Relaxed structures: Zn0.125Cd0.875Se/ZnSe0.1875Te0.8125 on Zn0.25Cd0.75Se(001)

Each layer is strained to the substrate's lattice, and an alloy is one quasirandom cell.

A superlattice of the two layers (Cd20Se29Te19Zn28), relaxed in r2SCAN:
96
Lattice="8.4825 0 0 0 8.4825 0 0 0 36.4431" pbc="T T T"
Zn 8.452 0.117 0.721
Cd 8.472 4.12 0.679
Cd 4.251 4.204 0.809
Cd 4.278 0.039 0.853
Se 1.979 0.042 2.174
Se 6.508 0.142 2.287
Se 2.085 4.225 2.285
Se 6.397 4.115 2.352
Cd 6.403 6.383 3.743
Cd 2.106 2.098 3.835
Zn 6.396 2.115 3.795
Cd 2.075 6.405 3.758
Se 4.368 2.113 5.229
Se 8.368 2.126 5.28
Se 4.242 6.371 5.281
Se 8.478 6.366 5.365
Cd 4.259 0.014 6.852
Cd 8.465 0.029 6.887
Cd 4.261 4.229 6.854
Cd 8.47 4.221 6.895
Se 2.129 0.009 8.429
Se 6.354 -0.001 8.456
Se 2.126 4.246 8.453
Se 6.361 4.249 8.479
Cd 2.094 2.114 10.026
Cd 6.388 2.11 10.029
Cd 2.091 6.383 10.047
Cd 6.385 6.38 10.045
Se 4.244 2.129 11.551
Se 4.249 6.357 11.588
Se 8.479 2.024 11.651
Se 8.466 6.476 11.686
Cd 4.272 0.021 13.129
Zn 8.459 0.028 13.109
Cd 4.295 4.223 13.142
Cd 8.442 4.235 13.128
Se 2.008 0.003 14.509
Se 6.477 0.115 14.619
Se 2.126 4.251 14.627
Se 6.37 4.134 14.783
Cd 2.109 2.094 16.125
Cd 2.119 6.402 16.131
Cd 6.374 6.421 16.15
Zn 6.393 2.07 16.156
Se 4.342 2.078 17.578
Se 8.396 2.095 17.615
Se 0.017 6.385 17.72
Se 4.235 6.395 17.721
Zn 4.275 4.191 18.924
Zn 8.456 4.215 18.928
Zn 0.072 0.024 19.007
Zn 4.181 0.046 19.028
Se 2.112 0.045 20.43
Te 2.116 4.196 20.425
Te 6.382 0.022 20.488
Te 6.374 4.216 20.513
Zn 2.12 6.453 21.806
Zn 2.038 2.032 21.949
Zn 6.364 6.381 21.994
Zn 6.465 2.093 22.078
Te 0.055 6.389 23.443
Te 4.189 6.393 23.444
Se 0.048 2.079 23.463
Te 4.209 2.084 23.458
Zn 0.027 4.146 24.851
Zn 4.221 4.237 24.939
Zn 0.091 0.078 24.961
Zn 4.137 8.482 25.041
Se 2.1 0.011 26.448
Te 6.371 0.011 26.441
Te 6.381 4.221 26.436
Te 2.101 4.221 26.452
Zn 2.119 2.02 27.904
Zn 2.108 6.451 27.876
Zn 6.355 2.105 28.013
Zn 6.365 6.369 27.975
Te 0.033 2.084 29.494
Te 4.199 2.091 29.507
Te 0.031 6.393 29.477
Te 4.202 6.378 29.493
Zn 0.026 4.247 30.97
Zn 4.204 4.23 31.035
Zn 0.09 8.471 31.082
Zn 4.135 8.481 31.095
Se 2.095 0.003 32.54
Te 6.37 0.001 32.516
Te 6.391 4.221 32.525
Te 2.078 4.234 32.583
Zn 2.004 2.003 34.032
Zn 6.375 6.365 34.039
Zn 2.083 6.476 33.997
Zn 6.482 2.092 34.091
Te 4.229 2.101 35.445
Se 0.012 1.992 35.53
Te 4.227 6.38 35.514
Te 8.471 6.468 35.6
